Relaxed structures: Pnma Sr3SiO(010) on C2/c Nb2O5(111)

1 cell of Sr3SiO(010) on 1 of Nb2O5(111), with [100] along [1-10]; the film is strained by +4.4% and −4.7% in the plane and +0.1% along its normal. The learned potential PET-MAD placed the film on the substrate, for up to three pairs of terminations. DFT then relaxed up to 6 Å on each side of the interface, with the rest of the substrate held and the rest of the film rigid, and the same atoms of each slab alone.

The interface (24 Nb, 70 O, 10 Si and 30 Sr atoms), relaxed in r2SCAN+rVV10:
134
Lattice="6.8332 0 0 -0.3883 7.3682 0 0 0 60.48" pbc="T T F"
O -0.254 6.371 7.504
O 2.692 7.025 7.646
O 6.514 2.395 7.948
O 1.671 4.183 8.079
O 4.66 4.442 8.255
Nb -0.199 4.576 8.314
Nb 6.727 0.646 8.495
O 3.405 2.09 8.939
Nb 3.178 3.858 9.24
Nb 3.293 0.105 9.285
O 5.26 0.157 9.451
O 1.313 0.682 9.685
O -0.064 5.028 10.005
O 2.535 5.734 10.189
O 1.753 3.264 10.842
O 4.32 3.903 10.978
O 3.353 1.001 11.468
O 6.299 1.596 11.706
Nb 1.397 1.613 11.759
Nb 1.265 5.206 11.755
O 0.848 6.925 12.066
O 4.806 6.37 12.277
Nb 4.864 0.742 12.641
O -0.214 4.363 12.647
Nb 4.718 4.37 12.676
O 2.693 5.004 13.011
O 1.722 2.103 13.438
O 4.289 2.685 13.565
O 3.504 0.209 14.186
O 6.071 0.791 14.313
O 4.711 5.258 14.741
O 0.795 5.88 15.032
Nb 2.707 5.877 15.041
Nb 2.931 2.139 15.098
O 2.591 3.87 15.466
O 6.547 3.267 15.591
O 1.51 1.257 16.025
Nb 6.431 1.26 16.016
Nb 6.207 4.998 15.959
O 4.427 1.879 16.316
O 3.067 6.347 16.743
O 5.634 6.928 16.871
O 4.849 4.453 17.491
O 0.583 5.034 17.619
O 6.445 2.133 18.046
O 2.529 2.755 18.337
Nb 4.441 2.752 18.346
Nb 4.277 6.382 18.403
O 4.325 0.746 18.771
O 1.448 0.142 18.897
Nb 1.108 1.874 19.265
Nb 0.943 5.504 19.321
O 2.856 5.501 19.33
O 5.773 6.123 19.622
O 4.801 3.222 20.049
O 0.535 3.803 20.176
O 6.583 1.328 20.797
O 2.317 1.909 20.924
O 0.957 6.376 21.352
Nb 5.773 6.968 21.564
Nb 6.005 3.26 21.67
O 3.863 7.046 21.716
O 5.655 4.984 22.012
O 2.766 4.429 22.305
Nb 2.624 2.396 22.609
Nb 2.439 6.189 22.646
O 4.601 2.49 22.917
O 0.699 3.013 22.911
O 6.431 0.111 23.33
O 2.206 0.744 23.508
O 1.037 5.746 24.184
O 3.496 6.05 24.428
O 5.827 4.317 24.613
O 2.71 3.142 24.717
Nb 0.865 3.996 24.882
Nb 0.574 0.253 24.984
Nb 4.646 2.994 25.163
O -0.015 2.051 25.323
O 5.719 6.774 26.017
O 4.36 1.337 26.12
Nb 3.586 6.867 26.087
O 2.061 0.118 26.238
O 1.023 4.203 26.689
O 4.408 3.784 26.76
Sr 2.512 2.383 27.552
O 3.628 6.155 27.773
Sr 5.983 5.272 27.919
Sr 2.827 6.281 30.093
Sr 6.312 1.823 30.401
Si 2.947 2.14 30.664
Si 6.227 6.084 30.866
Sr 1.182 4.095 32.584
Sr 4.574 4.071 32.747
O 6.387 2.244 32.904
O 2.801 5.885 32.979
Sr 1.412 0.376 33.16
Sr 4.799 0.351 33.205
Si 2.949 2.251 35.461
Sr 6.467 2.66 35.46
Sr 2.837 5.474 35.461
Si 6.141 5.892 35.461
Sr 4.627 0.586 37.646
Sr 1.241 0.175 37.719
O 6.437 2.22 37.979
O 2.825 5.905 37.975
Sr 4.794 4.267 38.237
Sr 1.419 3.848 38.306
Sr 6.405 1.785 40.494
Si 3.093 2.189 40.495
Si 6.339 5.921 40.494
Sr 2.811 6.338 40.493
Sr 1.417 3.85 42.681
Sr 4.794 4.267 42.75
O 6.436 2.221 43.009
O 2.826 5.905 43.01
Sr 1.242 0.176 43.268
Sr 4.625 0.589 43.341
Si 2.949 2.251 45.527
Sr 6.467 2.66 45.526
Sr 2.837 5.474 45.526
Si 6.141 5.892 45.526
Sr 1.268 0.197 47.738
Sr 4.61 0.584 47.7
O 2.812 5.963 47.973
O 6.455 2.171 48.072
Sr 1.353 3.971 48.442
Sr 4.721 4.296 48.358
Sr 6.438 1.584 50.533
Si 3.111 2.417 50.53
Si 6.409 5.864 50.462
Sr 2.737 6.739 50.917
Sr 1.329 4.069 52.602
Sr 4.717 4.34 52.583
O 2.915 5.508 52.881

The strained slab of Pnma Sr3SiO(010) alone (10 O, 10 Si and 30 Sr atoms), relaxed in r2SCAN+rVV10:
50
Lattice="6.8332 0 0 -0.3883 7.3682 0 0 0 38.4" pbc="T T F"
Sr 5.86 5.988 6.702
Sr 3.012 3.384 6.822
O 3.709 5.492 6.925
Sr 3.002 6.494 8.962
Sr 6.633 2.14 9.23
Si 6.5 6.285 9.646
Si 3.257 2.328 9.657
Sr 1.462 4.317 11.467
Sr 4.856 4.329 11.61
O 6.664 2.481 11.766
O 3.058 6.114 11.85
Sr 1.655 0.59 12.018
Sr 5.041 0.609 12.013
Si 3.206 2.478 14.304
Sr -0.108 2.887 14.303
Sr 3.095 5.701 14.303
Si 6.398 6.119 14.303
Sr 4.885 0.813 16.488
Sr 1.498 0.402 16.562
O 6.694 2.447 16.822
O 3.082 6.132 16.817
Sr 1.677 4.075 17.148
Sr 5.052 4.494 17.079
Sr 6.663 2.011 19.337
Si 3.351 2.416 19.337
Si -0.236 6.147 19.336
Sr 3.069 6.564 19.335
Sr 1.675 4.077 21.524
Sr 5.052 4.494 21.592
O 6.694 2.448 21.851
O 3.083 6.132 21.853
Sr 1.499 0.402 22.11
Sr 4.883 0.815 22.183
Si 3.206 2.478 24.369
Sr -0.108 2.887 24.368
Sr 3.095 5.701 24.369
Si 6.398 6.119 24.369
Sr 4.868 0.81 26.543
Sr 1.525 0.423 26.58
O 3.07 6.189 26.816
O -0.121 2.398 26.915
Sr 4.979 4.523 27.2
Sr 1.61 4.198 27.285
Si -0.166 6.09 29.304
Sr 6.696 1.811 29.376
Si 3.369 2.643 29.372
Sr 2.995 6.966 29.759
Sr 1.587 4.296 31.444
Sr 4.975 4.567 31.425
O 3.173 5.735 31.723
